Relaxed structures from a DFT study of the reaction C5H13O2Si* + H2 → C5H14O2Si + H* at a full inhibitor layer of trimethoxy(propyl)silane (bound by Si(nPr)(OMe)3 → SiC5H13O2* + CH3O*; 1.7 per nm²) on bare TiN(100)

They can include metastable forms and reference structures, such as a clean host or a free molecule. Learned potentials proposed many of the starting structures, and made any amorphous part.

A slab (C18H48N80O9Si3Ti80), relaxed in r2SCAN+rVV10 with the first 80 atoms held:
238
Lattice="13.3585 0 0 0 13.3585 0 0 0 27.5" pbc="T T F"
N 0 0 6
N 6.679 0 6
Ti 4.676 0.668 6
Ti 11.355 0.668 6
N 2.672 1.336 6
N 9.351 1.336 6
Ti 0.668 2.004 6
Ti 7.347 2.004 6
N 5.343 2.672 6
N 12.023 2.672 6
Ti 3.34 3.34 6
Ti 10.019 3.34 6
N 1.336 4.008 6
N 8.015 4.008 6
Ti 6.011 4.676 6
Ti 12.691 4.676 6
N 4.008 5.343 6
N 10.687 5.343 6
Ti 2.004 6.011 6
Ti 8.683 6.011 6
N 0 6.679 6
N 6.679 6.679 6
Ti 4.676 7.347 6
Ti 11.355 7.347 6
N 2.672 8.015 6
N 9.351 8.015 6
Ti 0.668 8.683 6
Ti 7.347 8.683 6
N 5.343 9.351 6
N 12.023 9.351 6
Ti 3.34 10.019 6
Ti 10.019 10.019 6
N 1.336 10.687 6
N 8.015 10.687 6
Ti 6.011 11.355 6
Ti 12.691 11.355 6
N 4.008 12.023 6
N 10.687 12.023 6
Ti 2.004 12.691 6
Ti 8.683 12.691 6
Ti 0 0 8.112
Ti 6.679 0 8.112
N 4.676 0.668 8.112
N 11.355 0.668 8.112
Ti 2.672 1.336 8.112
Ti 9.351 1.336 8.112
N 0.668 2.004 8.112
N 7.347 2.004 8.112
Ti 5.343 2.672 8.112
Ti 12.023 2.672 8.112
N 3.34 3.34 8.112
N 10.019 3.34 8.112
Ti 1.336 4.008 8.112
Ti 8.015 4.008 8.112
N 6.011 4.676 8.112
N 12.691 4.676 8.112
Ti 4.008 5.343 8.112
Ti 10.687 5.343 8.112
N 2.004 6.011 8.112
N 8.683 6.011 8.112
Ti 0 6.679 8.112
Ti 6.679 6.679 8.112
N 4.676 7.347 8.112
N 11.355 7.347 8.112
Ti 2.672 8.015 8.112
Ti 9.351 8.015 8.112
N 0.668 8.683 8.112
N 7.347 8.683 8.112
Ti 5.343 9.351 8.112
Ti 12.023 9.351 8.112
N 3.34 10.019 8.112
N 10.019 10.019 8.112
Ti 1.336 10.687 8.112
Ti 8.015 10.687 8.112
N 6.011 11.355 8.112
N 12.691 11.355 8.112
Ti 4.008 12.023 8.112
Ti 10.687 12.023 8.112
N 2.004 12.691 8.112
N 8.683 12.691 8.112
Ti 3.344 10.002 10.139
N 6.682 0.001 10.24
Ti 11.344 0.643 10.202
Ti 4.658 0.692 10.231
N 9.346 1.334 10.228
Ti 0.698 1.994 10.197
Ti 7.338 1.996 10.199
N 5.343 2.672 10.244
N 12.036 2.664 10.233
Ti 3.346 3.331 10.22
Ti 10.016 3.331 10.225
N 1.337 4.011 10.23
N 8 4.002 10.233
Ti 5.972 4.668 10.211
Ti 12.691 4.696 10.217
N 10.69 5.346 10.229
Ti 2.025 6.027 10.24
Ti 8.69 6.005 10.221
N 0.008 6.675 10.231
N 6.672 6.677 10.229
Ti 4.654 7.354 10.223
Ti 11.366 7.352 10.196
N 9.353 8.021 10.239
Ti 7.328 8.692 10.226
N 12.024 9.345 10.25
N 5.333 9.355 10.248
Ti 10.046 10.037 10.208
N 1.341 10.688 10.246
N 8.021 10.687 10.23
Ti 12.671 11.341 10.23
Ti 6.006 11.363 10.238
N 4.005 12.016 10.238
Ti 2.019 12.71 10.203
Ti 8.707 12.689 10.213
N 0.002 13.354 10.228
N 2.669 1.341 10.263
N 4.004 5.344 10.264
N 2.67 8.026 10.255
Ti 0.663 8.669 10.252
N 10.691 12.023 10.26
Ti 9.454 1.316 12.218
Ti 12.044 2.682 12.206
Ti 1.353 4.004 12.213
Ti 8.037 4.096 12.209
Ti 10.656 5.244 12.208
Ti 6.664 6.661 12.211
Ti 9.242 8.026 12.218
Ti 1.282 10.713 12.225
Ti 8.044 10.702 12.211
Ti 4.014 12.106 12.214
Ti 13.343 13.352 12.212
N 0.65 2.006 12.335
Ti 5.206 2.714 12.283
N 3.319 3.34 12.343
N 6.027 4.672 12.316
Ti 0.088 6.633 12.269
N 4.679 7.369 12.322
Ti 2.627 7.918 12.311
Ti 5.485 9.343 12.302
Ti 12.05 9.462 12.294
N 10.011 10.004 12.328
N 1.998 12.692 12.32
N 8.691 12.697 12.33
Ti 6.674 13.237 12.268
N 4.671 0.665 12.357
N 11.369 0.682 12.356
N 10.022 3.327 12.397
N 12.685 4.657 12.369
N 2.002 5.995 12.408
N 8.677 6.008 12.4
N 0.658 8.69 12.365
N 7.36 8.682 12.41
N 6.016 11.351 12.391
N 12.711 11.367 12.394
Ti 2.622 1.307 12.512
Ti 4.015 5.379 12.48
Ti 10.68 12.014 12.512
N 7.391 2.023 12.659
N 11.297 7.307 12.659
N 3.306 10.113 12.808
Si 7.075 1.858 14.314
Si 11.615 7.378 14.319
O 2.557 1.36 14.415
O 4.208 5.425 14.393
Si 3.515 9.752 14.443
O 10.592 11.954 14.414
O 6.793 0.216 14.505
O 13.136 6.707 14.545
H 9.749 0.962 14.573
O 5.633 2.631 14.55
H 5.719 6.812 14.639
O 2.708 8.305 14.585
O 11.794 9.007 14.565
O 5.153 9.446 14.559
H 1.991 12.488 14.781
H 2.034 3.288 14.932
H 8.548 7.266 14.892
H 9.429 10.329 14.924
H 0.989 11.05 14.892
H 4.791 0.039 15.038
H 0.721 2.089 15.032
H 6.167 5.121 14.979
C 5.345 5.851 15.05
H 8.603 11.912 14.973
H 11.128 2.974 15.088
H 8.709 3.437 15.099
H 12.747 4.723 15.068
H 1.084 5.244 15.1
C 1.803 2.235 15.182
C 9.563 11.401 15.159
H 5.799 11.932 15.162
C 0.061 5.544 15.325
H 10.342 5.54 15.297
C 5.773 13.007 15.326
H 6.995 9.822 15.372
C 9.609 1.51 15.519
C 8.395 2.452 15.478
C 1.699 11.679 15.453
H 4.231 3.629 15.636
H 2.786 6.515 15.565
C 10.488 6.593 15.581
H 12.169 10.689 15.643
C 6.027 9.415 15.676
C 10.914 2.214 15.848
C 4.93 2.81 15.785
C 9.124 7.243 15.827
C 2.616 7.564 15.8
C 12.271 9.612 15.763
C 2.942 10.861 15.832
H 11.747 1.508 15.868
H 13.318 9.342 15.93
H 4.384 1.903 16.039
H 6.165 8.387 16.012
H 5.148 6.025 16.122
H 9.26 8.287 16.13
H 9.415 0.706 16.235
H 1.628 7.714 16.241
H 3.73 11.537 16.177
H 9.771 11.475 16.239
H 2.014 2.107 16.254
H 0.098 12.841 16.34
H 13.339 5.775 16.39
H 5.968 13.223 16.382
H 8.015 2.632 16.49
H 11.042 6.551 16.53
H 3.38 7.892 16.513
H 5.626 10.013 16.5
H 5.638 3.065 16.579
H 8.148 5.458 16.57
H 11.669 9.281 16.616
H 2.711 10.213 16.689
C 0.978 12.274 16.653
H 10.863 2.721 16.817
C 8.333 6.487 16.888
H 7.365 6.95 17.09
H 1.642 12.954 17.194
H 0.651 11.499 17.353
H 8.888 6.448 17.83

A slab (C18H50N80O9Si3Ti80), relaxed in r2SCAN+rVV10 with the first 80 atoms held:
240
Lattice="13.3585 0 0 0 13.3585 0 0 0 27.5" pbc="T T F"
N 0 0 6
N 6.679 0 6
Ti 4.676 0.668 6
Ti 11.355 0.668 6
N 2.672 1.336 6
N 9.351 1.336 6
Ti 0.668 2.004 6
Ti 7.347 2.004 6
N 5.343 2.672 6
N 12.023 2.672 6
Ti 3.34 3.34 6
Ti 10.019 3.34 6
N 1.336 4.008 6
N 8.015 4.008 6
Ti 6.011 4.676 6
Ti 12.691 4.676 6
N 4.008 5.343 6
N 10.687 5.343 6
Ti 2.004 6.011 6
Ti 8.683 6.011 6
N 0 6.679 6
N 6.679 6.679 6
Ti 4.676 7.347 6
Ti 11.355 7.347 6
N 2.672 8.015 6
N 9.351 8.015 6
Ti 0.668 8.683 6
Ti 7.347 8.683 6
N 5.343 9.351 6
N 12.023 9.351 6
Ti 3.34 10.019 6
Ti 10.019 10.019 6
N 1.336 10.687 6
N 8.015 10.687 6
Ti 6.011 11.355 6
Ti 12.691 11.355 6
N 4.008 12.023 6
N 10.687 12.023 6
Ti 2.004 12.691 6
Ti 8.683 12.691 6
Ti 0 0 8.112
Ti 6.679 0 8.112
N 4.676 0.668 8.112
N 11.355 0.668 8.112
Ti 2.672 1.336 8.112
Ti 9.351 1.336 8.112
N 0.668 2.004 8.112
N 7.347 2.004 8.112
Ti 5.343 2.672 8.112
Ti 12.023 2.672 8.112
N 3.34 3.34 8.112
N 10.019 3.34 8.112
Ti 1.336 4.008 8.112
Ti 8.015 4.008 8.112
N 6.011 4.676 8.112
N 12.691 4.676 8.112
Ti 4.008 5.343 8.112
Ti 10.687 5.343 8.112
N 2.004 6.011 8.112
N 8.683 6.011 8.112
Ti 0 6.679 8.112
Ti 6.679 6.679 8.112
N 4.676 7.347 8.112
N 11.355 7.347 8.112
Ti 2.672 8.015 8.112
Ti 9.351 8.015 8.112
N 0.668 8.683 8.112
N 7.347 8.683 8.112
Ti 5.343 9.351 8.112
Ti 12.023 9.351 8.112
N 3.34 10.019 8.112
N 10.019 10.019 8.112
Ti 1.336 10.687 8.112
Ti 8.015 10.687 8.112
N 6.011 11.355 8.112
N 12.691 11.355 8.112
Ti 4.008 12.023 8.112
Ti 10.687 12.023 8.112
N 2.004 12.691 8.112
N 8.683 12.691 8.112
Ti 3.344 10.001 10.134
N 6.685 0.008 10.241
Ti 11.342 0.643 10.202
Ti 4.662 0.695 10.233
N 9.342 1.337 10.241
Ti 0.702 1.992 10.193
Ti 7.341 2.003 10.154
N 12.034 2.664 10.232
Ti 3.354 3.332 10.224
Ti 10 3.335 10.237
N 1.341 4.009 10.229
N 7.998 3.994 10.229
Ti 5.989 4.662 10.234
Ti 12.694 4.695 10.21
N 10.69 5.347 10.227
Ti 2.024 6.028 10.239
Ti 8.683 5.99 10.225
N 0.007 6.676 10.23
N 6.67 6.676 10.23
Ti 4.652 7.349 10.223
Ti 11.365 7.354 10.191
N 9.351 8.019 10.24
Ti 7.327 8.691 10.223
N 5.332 9.354 10.249
Ti 10.045 10.042 10.207
N 1.341 10.688 10.246
N 8.02 10.689 10.23
Ti 12.671 11.342 10.231
Ti 6.005 11.367 10.235
N 4.004 12.017 10.236
Ti 2.018 12.708 10.204
Ti 8.705 12.694 10.216
N 0 13.356 10.228
N 2.673 1.341 10.264
N 5.351 2.67 10.258
N 4.008 5.341 10.265
N 2.67 8.026 10.254
Ti 0.664 8.669 10.253
N 12.024 9.346 10.25
N 10.69 12.024 10.263
Ti 9.448 1.321 12.237
Ti 12.046 2.683 12.2
Ti 1.355 4.003 12.211
Ti 10.669 5.252 12.199
Ti 6.657 6.662 12.211
Ti 9.242 8.028 12.214
Ti 1.281 10.712 12.227
Ti 8.042 10.701 12.21
Ti 4.009 12.103 12.211
Ti 13.343 13.353 12.21
N 0.652 2.006 12.331
Ti 5.22 2.714 12.307
N 3.327 3.336 12.347
Ti 8.05 4.098 12.256
N 6.019 4.673 12.339
Ti 0.087 6.635 12.267
N 4.677 7.367 12.325
Ti 2.627 7.915 12.311
Ti 5.481 9.346 12.303
Ti 12.048 9.463 12.295
N 10.01 10.005 12.329
N 1.995 12.692 12.318
N 8.687 12.695 12.332
Ti 6.667 13.231 12.271
N 4.669 0.664 12.351
N 11.366 0.686 12.359
N 10.039 3.334 12.386
N 12.691 4.657 12.361
N 2 5.993 12.404
N 8.684 6.022 12.37
N 0.657 8.689 12.366
N 7.357 8.682 12.41
N 6.013 11.348 12.381
N 12.708 11.368 12.396
Ti 2.626 1.306 12.509
Ti 4.014 5.373 12.487
Ti 10.677 12.018 12.513
N 11.294 7.307 12.666
N 7.429 2.011 12.798
N 3.302 10.116 12.822
Si 11.611 7.376 14.326
O 2.547 1.347 14.413
Si 7.028 1.749 14.42
H 8.526 4.296 14.386
H 7.796 4.502 14.422
O 4.153 5.423 14.408
O 10.577 11.971 14.417
O 6.657 0.109 14.458
O 13.125 6.689 14.547
Si 3.499 9.738 14.455
O 5.617 2.593 14.613
H 5.737 6.736 14.64
O 2.708 8.283 14.579
O 11.795 9.006 14.569
O 5.143 9.453 14.572
H 9.982 2.491 14.709
H 1.995 12.473 14.79
H 9.731 0.754 14.868
H 1.979 3.257 14.949
H 8.528 7.094 14.866
H 0.967 11.054 14.88
H 0.693 2.027 15.033
H 12.719 4.7 15.042
H 9.432 10.347 14.974
H 5.626 11.826 15.045
H 8.58 11.915 14.959
H 4.654 13.325 14.988
H 1.058 5.211 15.1
C 5.265 5.844 15.103
C 1.772 2.196 15.187
H 6.036 5.062 15.171
C 9.548 11.428 15.172
C 0.035 5.515 15.317
C 5.626 12.893 15.254
C 9.666 1.71 15.41
H 10.416 5.53 15.394
H 7.011 9.565 15.39
C 1.678 11.667 15.454
H 2.718 6.501 15.573
C 10.498 6.605 15.611
H 12.135 10.7 15.637
H 4.187 3.576 15.679
C 5.988 9.352 15.708
C 8.218 1.983 15.839
C 4.888 2.76 15.835
C 9.099 7.195 15.798
C 2.545 7.553 15.793
C 12.238 9.625 15.772
C 2.898 10.824 15.852
H 9.174 8.27 15.996
H 13.282 9.363 15.97
H 4.34 1.85 16.072
H 5.008 6.132 16.138
H 5.945 8.345 16.124
H 11.666 1.456 16.202
H 1.537 7.713 16.18
H 3.682 11.48 16.242
H 1.984 2.061 16.258
H 8.135 2.973 16.301
H 9.745 11.547 16.25
H 0.078 12.848 16.321
H 5.829 13.061 16.318
H 13.302 5.734 16.384
H 3.273 7.881 16.542
H 5.692 10.072 16.477
H 7.927 1.261 16.614
C 10.655 1.653 16.566
H 5.58 3.012 16.644
H 11.042 6.655 16.566
H 11.616 9.302 16.613
C 0.948 12.271 16.645
H 8.252 5.439 16.745
H 2.629 10.159 16.686
C 8.346 6.512 16.934
H 10.667 2.598 17.119
H 7.339 6.914 17.059
H 1.611 12.944 17.196
H 10.392 0.856 17.267
H 0.603 11.5 17.341
H 8.877 6.634 17.882

A slab (C18H50N80O9Si3Ti80), relaxed in r2SCAN+rVV10 with the first 80 atoms held:
240
Lattice="13.3585 0 0 0 13.3585 0 0 0 27.5" pbc="T T F"
N 0 0 6
N 6.679 0 6
Ti 4.676 0.668 6
Ti 11.355 0.668 6
N 2.672 1.336 6
N 9.351 1.336 6
Ti 0.668 2.004 6
Ti 7.347 2.004 6
N 5.343 2.672 6
N 12.023 2.672 6
Ti 3.34 3.34 6
Ti 10.019 3.34 6
N 1.336 4.008 6
N 8.015 4.008 6
Ti 6.011 4.676 6
Ti 12.691 4.676 6
N 4.008 5.343 6
N 10.687 5.343 6
Ti 2.004 6.011 6
Ti 8.683 6.011 6
N 0 6.679 6
N 6.679 6.679 6
Ti 4.676 7.347 6
Ti 11.355 7.347 6
N 2.672 8.015 6
N 9.351 8.015 6
Ti 0.668 8.683 6
Ti 7.347 8.683 6
N 5.343 9.351 6
N 12.023 9.351 6
Ti 3.34 10.019 6
Ti 10.019 10.019 6
N 1.336 10.687 6
N 8.015 10.687 6
Ti 6.011 11.355 6
Ti 12.691 11.355 6
N 4.008 12.023 6
N 10.687 12.023 6
Ti 2.004 12.691 6
Ti 8.683 12.691 6
Ti 0 0 8.112
Ti 6.679 0 8.112
N 4.676 0.668 8.112
N 11.355 0.668 8.112
Ti 2.672 1.336 8.112
Ti 9.351 1.336 8.112
N 0.668 2.004 8.112
N 7.347 2.004 8.112
Ti 5.343 2.672 8.112
Ti 12.023 2.672 8.112
N 3.34 3.34 8.112
N 10.019 3.34 8.112
Ti 1.336 4.008 8.112
Ti 8.015 4.008 8.112
N 6.011 4.676 8.112
N 12.691 4.676 8.112
Ti 4.008 5.343 8.112
Ti 10.687 5.343 8.112
N 2.004 6.011 8.112
N 8.683 6.011 8.112
Ti 0 6.679 8.112
Ti 6.679 6.679 8.112
N 4.676 7.347 8.112
N 11.355 7.347 8.112
Ti 2.672 8.015 8.112
Ti 9.351 8.015 8.112
N 0.668 8.683 8.112
N 7.347 8.683 8.112
Ti 5.343 9.351 8.112
Ti 12.023 9.351 8.112
N 3.34 10.019 8.112
N 10.019 10.019 8.112
Ti 1.336 10.687 8.112
Ti 8.015 10.687 8.112
N 6.011 11.355 8.112
N 12.691 11.355 8.112
Ti 4.008 12.023 8.112
Ti 10.687 12.023 8.112
N 2.004 12.691 8.112
N 8.683 12.691 8.112
Ti 7.339 2.003 10.149
Ti 3.344 10.001 10.134
N 6.685 0.009 10.242
Ti 11.344 0.643 10.202
Ti 4.663 0.695 10.234
N 9.342 1.338 10.241
Ti 0.701 1.993 10.196
N 12.033 2.663 10.233
Ti 3.355 3.331 10.224
Ti 10.001 3.337 10.239
N 1.341 4.009 10.23
N 7.998 3.993 10.23
Ti 5.989 4.661 10.234
Ti 12.693 4.693 10.212
N 10.69 5.348 10.226
Ti 2.024 6.027 10.239
Ti 8.684 5.989 10.225
N 0.006 6.675 10.231
N 6.67 6.676 10.23
Ti 4.652 7.349 10.223
Ti 11.365 7.353 10.191
N 9.351 8.019 10.239
Ti 7.326 8.691 10.224
N 12.025 9.346 10.249
N 5.332 9.354 10.25
Ti 10.046 10.042 10.206
N 1.342 10.688 10.246
N 8.02 10.689 10.229
Ti 12.671 11.343 10.231
Ti 6.005 11.368 10.235
N 4.004 12.018 10.237
Ti 2.018 12.709 10.204
Ti 8.705 12.692 10.214
N 0 13.356 10.228
N 2.674 1.341 10.264
N 5.351 2.671 10.259
N 4.007 5.341 10.265
N 2.671 8.025 10.254
Ti 0.665 8.669 10.253
N 10.69 12.024 10.262
Ti 9.443 1.32 12.232
Ti 12.041 2.682 12.206
Ti 1.354 4.002 12.212
Ti 10.668 5.251 12.2
Ti 6.657 6.662 12.21
Ti 9.242 8.028 12.213
Ti 1.282 10.713 12.227
Ti 8.042 10.702 12.21
Ti 4.01 12.104 12.212
Ti 13.343 13.354 12.211
N 0.652 2.006 12.333
Ti 5.222 2.714 12.31
N 3.328 3.337 12.347
Ti 8.051 4.098 12.259
N 6.019 4.673 12.339
Ti 0.087 6.634 12.268
N 4.678 7.368 12.325
Ti 2.627 7.915 12.311
Ti 5.481 9.348 12.304
Ti 12.05 9.464 12.293
N 10.01 10.004 12.323
N 1.995 12.692 12.319
N 8.687 12.694 12.33
Ti 6.668 13.234 12.274
N 4.672 0.665 12.353
N 11.363 0.684 12.362
N 10.036 3.33 12.393
N 12.689 4.656 12.362
N 1.999 5.994 12.403
N 8.684 6.024 12.367
N 0.658 8.689 12.366
N 7.357 8.683 12.412
N 6.013 11.35 12.38
N 12.708 11.368 12.395
Ti 2.628 1.307 12.509
Ti 4.012 5.373 12.487
Ti 10.676 12.017 12.515
N 11.294 7.308 12.666
N 7.442 2.012 12.809
N 3.302 10.117 12.823
Si 11.613 7.385 14.326
O 2.56 1.354 14.413
Si 7.041 1.754 14.43
H 8.486 4.304 14.386
H 7.774 4.571 14.382
O 4.143 5.422 14.408
O 10.569 11.936 14.412
O 6.672 0.112 14.465
O 13.123 6.689 14.548
Si 3.498 9.74 14.456
O 5.624 2.594 14.613
O 2.715 8.28 14.58
O 11.805 9.014 14.56
O 5.143 9.463 14.572
H 5.718 6.743 14.653
H 9.677 0.818 14.79
H 2.023 12.494 14.8
H 10.522 3.196 14.894
H 2.005 3.271 14.932
H 8.539 7.16 14.852
H 9.367 10.327 14.88
H 0.974 11.091 14.878
H 0.716 2.046 15.044
H 12.697 4.705 15.049
H 5.629 11.83 15.035
H 8.582 11.926 14.989
H 4.667 13.336 14.993
H 1.04 5.2 15.11
C 5.251 5.845 15.108
C 9.531 11.387 15.149
C 1.796 2.214 15.184
H 6.027 5.067 15.171
C 0.019 5.515 15.322
C 5.637 12.896 15.255
H 10.395 5.562 15.412
H 7.003 9.276 15.385
C 1.693 11.689 15.459
H 11.664 2.029 15.568
H 2.706 6.5 15.575
C 10.493 6.638 15.615
H 12.147 10.709 15.628
C 9.592 1.416 15.709
C 10.678 2.482 15.709
H 4.173 3.565 15.661
C 5.965 9.305 15.719
C 4.894 2.77 15.833
C 9.104 7.252 15.79
C 2.528 7.551 15.792
C 12.259 9.634 15.76
C 8.168 1.994 15.897
H 13.306 9.377 15.945
C 2.898 10.824 15.855
H 9.198 8.326 15.987
H 4.369 1.852 16.094
H 4.991 6.122 16.145
H 8.216 3.04 16.211
H 1.512 7.71 16.157
H 5.73 8.373 16.236
H 9.75 11.42 16.229
H 2.018 2.091 16.255
H 3.692 11.465 16.251
H 0.113 12.893 16.33
H 5.84 13.052 16.321
H 13.284 5.739 16.388
H 5.831 10.143 16.409
H 9.804 0.69 16.499
H 5.58 3.059 16.635
H 11.035 6.69 16.572
H 3.239 7.882 16.555
H 11.647 9.305 16.606
H 7.662 1.472 16.719
H 10.69 3.035 16.653
H 8.212 5.514 16.729
H 2.617 10.159 16.683
C 0.97 12.296 16.652
C 8.326 6.585 16.918
H 7.326 7.008 17.03
H 1.644 12.951 17.21
H 0.609 11.526 17.34
H 8.849 6.698 17.872

A slab (C18H48N80O9Si3Ti80), relaxed in r2SCAN+rVV10 with the first 80 atoms held:
238
Lattice="13.3585 0 0 0 13.3585 0 0 0 27.5" pbc="T T F"
N 0 0 6
N 6.679 0 6
Ti 4.676 0.668 6
Ti 11.355 0.668 6
N 2.672 1.336 6
N 9.351 1.336 6
Ti 0.668 2.004 6
Ti 7.347 2.004 6
N 5.343 2.672 6
N 12.023 2.672 6
Ti 3.34 3.34 6
Ti 10.019 3.34 6
N 1.336 4.008 6
N 8.015 4.008 6
Ti 6.011 4.676 6
Ti 12.691 4.676 6
N 4.008 5.343 6
N 10.687 5.343 6
Ti 2.004 6.011 6
Ti 8.683 6.011 6
N 0 6.679 6
N 6.679 6.679 6
Ti 4.676 7.347 6
Ti 11.355 7.347 6
N 2.672 8.015 6
N 9.351 8.015 6
Ti 0.668 8.683 6
Ti 7.347 8.683 6
N 5.343 9.351 6
N 12.023 9.351 6
Ti 3.34 10.019 6
Ti 10.019 10.019 6
N 1.336 10.687 6
N 8.015 10.687 6
Ti 6.011 11.355 6
Ti 12.691 11.355 6
N 4.008 12.023 6
N 10.687 12.023 6
Ti 2.004 12.691 6
Ti 8.683 12.691 6
Ti 0 0 8.112
Ti 6.679 0 8.112
N 4.676 0.668 8.112
N 11.355 0.668 8.112
Ti 2.672 1.336 8.112
Ti 9.351 1.336 8.112
N 0.668 2.004 8.112
N 7.347 2.004 8.112
Ti 5.343 2.672 8.112
Ti 12.023 2.672 8.112
N 3.34 3.34 8.112
N 10.019 3.34 8.112
Ti 1.336 4.008 8.112
Ti 8.015 4.008 8.112
N 6.011 4.676 8.112
N 12.691 4.676 8.112
Ti 4.008 5.343 8.112
Ti 10.687 5.343 8.112
N 2.004 6.011 8.112
N 8.683 6.011 8.112
Ti 0 6.679 8.112
Ti 6.679 6.679 8.112
N 4.676 7.347 8.112
N 11.355 7.347 8.112
Ti 2.672 8.015 8.112
Ti 9.351 8.015 8.112
N 0.668 8.683 8.112
N 7.347 8.683 8.112
Ti 5.343 9.351 8.112
Ti 12.023 9.351 8.112
N 3.34 10.019 8.112
N 10.019 10.019 8.112
Ti 1.336 10.687 8.112
Ti 8.015 10.687 8.112
N 6.011 11.355 8.112
N 12.691 11.355 8.112
Ti 4.008 12.023 8.112
Ti 10.687 12.023 8.112
N 2.004 12.691 8.112
N 8.683 12.691 8.112
Ti 3.345 10.002 10.137
N 6.683 0.001 10.24
Ti 11.344 0.643 10.202
Ti 4.659 0.692 10.231
N 9.347 1.335 10.228
Ti 0.698 1.994 10.197
Ti 7.338 1.995 10.201
N 5.344 2.673 10.244
N 12.036 2.663 10.232
Ti 3.346 3.33 10.22
Ti 10.017 3.332 10.226
N 1.337 4.011 10.23
N 8 4.001 10.234
Ti 5.972 4.669 10.211
Ti 12.689 4.695 10.217
N 10.689 5.348 10.229
Ti 2.025 6.028 10.24
Ti 8.69 6.003 10.221
N 0.008 6.675 10.23
N 6.671 6.678 10.229
Ti 4.654 7.354 10.223
Ti 11.366 7.353 10.199
N 9.353 8.02 10.239
Ti 7.328 8.692 10.226
N 12.024 9.346 10.249
N 5.333 9.355 10.248
Ti 10.045 10.037 10.208
N 1.342 10.688 10.247
N 8.021 10.688 10.229
Ti 12.671 11.341 10.23
Ti 6.006 11.364 10.238
N 4.005 12.017 10.238
Ti 2.019 12.71 10.203
Ti 8.708 12.689 10.212
N 0.001 13.355 10.228
N 2.67 1.34 10.263
N 4.003 5.344 10.264
N 2.67 8.026 10.254
Ti 0.663 8.669 10.252
N 10.691 12.022 10.26
Ti 9.455 1.317 12.217
Ti 12.044 2.683 12.206
Ti 1.353 4.004 12.213
Ti 8.038 4.095 12.209
Ti 10.656 5.244 12.208
Ti 6.662 6.661 12.211
Ti 9.242 8.026 12.218
Ti 1.281 10.713 12.227
Ti 8.044 10.702 12.211
Ti 4.013 12.106 12.214
Ti 13.342 13.353 12.211
N 0.651 2.006 12.336
Ti 5.208 2.715 12.283
N 3.318 3.34 12.343
N 6.026 4.672 12.317
Ti 0.088 6.634 12.269
N 4.679 7.368 12.323
Ti 2.628 7.918 12.312
Ti 5.486 9.345 12.302
Ti 12.05 9.463 12.293
N 10.011 10.004 12.327
N 1.998 12.693 12.32
N 8.691 12.697 12.329
Ti 6.674 13.237 12.267
N 4.672 0.665 12.356
N 11.369 0.683 12.356
N 10.022 3.327 12.398
N 12.684 4.657 12.369
N 2.002 5.995 12.407
N 8.677 6.008 12.4
N 0.659 8.691 12.365
N 7.359 8.682 12.411
N 6.016 11.351 12.391
N 12.71 11.368 12.394
Ti 2.622 1.309 12.512
Ti 4.013 5.376 12.48
Ti 10.68 12.015 12.512
N 7.39 2.023 12.658
N 11.298 7.309 12.655
N 3.306 10.115 12.81
Si 7.075 1.858 14.313
Si 11.613 7.378 14.317
O 2.563 1.359 14.415
O 4.203 5.421 14.393
Si 3.515 9.753 14.445
O 10.586 11.954 14.413
O 6.793 0.216 14.504
O 13.134 6.707 14.544
H 9.753 0.966 14.571
O 5.633 2.63 14.55
H 5.715 6.806 14.64
O 2.711 8.305 14.586
O 11.79 9.007 14.565
O 5.154 9.451 14.56
H 1.986 12.481 14.772
H 2.043 3.287 14.93
H 8.547 7.272 14.889
H 9.428 10.325 14.925
H 0.986 11.043 14.895
H 4.792 0.034 15.037
H 0.733 2.085 15.049
H 6.16 5.115 14.983
H 8.594 11.905 14.964
H 11.124 2.981 15.092
H 8.707 3.437 15.102
H 12.749 4.721 15.065
H 1.084 5.246 15.103
C 5.339 5.846 15.051
C 1.816 2.235 15.186
C 9.556 11.398 15.156
H 5.803 11.929 15.16
C 0.06 5.544 15.324
H 10.336 5.537 15.287
C 5.774 13.004 15.325
H 7.005 9.767 15.374
C 1.696 11.676 15.45
C 9.61 1.511 15.518
C 8.395 2.45 15.479
H 4.227 3.623 15.637
H 2.786 6.516 15.568
C 10.485 6.589 15.575
H 12.162 10.688 15.645
C 6.022 9.405 15.682
C 4.931 2.808 15.786
C 9.124 7.243 15.824
C 2.613 7.564 15.801
C 12.263 9.61 15.766
C 2.941 10.863 15.831
H 11.748 1.516 15.87
C 10.912 2.218 15.851
H 13.309 9.34 15.938
H 4.391 1.899 16.042
H 6.119 8.378 16.038
H 5.141 6.021 16.123
H 9.265 8.285 16.13
H 9.419 0.705 16.232
H 1.622 7.713 16.236
H 3.728 11.543 16.172
H 9.759 11.479 16.237
H 2.039 2.112 16.257
H 0.095 12.841 16.333
H 13.334 5.775 16.389
H 5.969 13.22 16.381
H 8.014 2.627 16.491
H 11.04 6.542 16.524
H 3.372 7.894 16.518
H 5.642 10.033 16.493
H 5.639 3.07 16.578
H 8.138 5.462 16.562
H 11.656 9.28 16.616
C 0.979 12.279 16.647
H 2.713 10.218 16.691
H 10.858 2.723 16.821
C 8.331 6.488 16.884
H 7.366 6.957 17.089
H 1.641 12.966 17.18
H 0.657 11.509 17.355
H 8.886 6.442 17.824
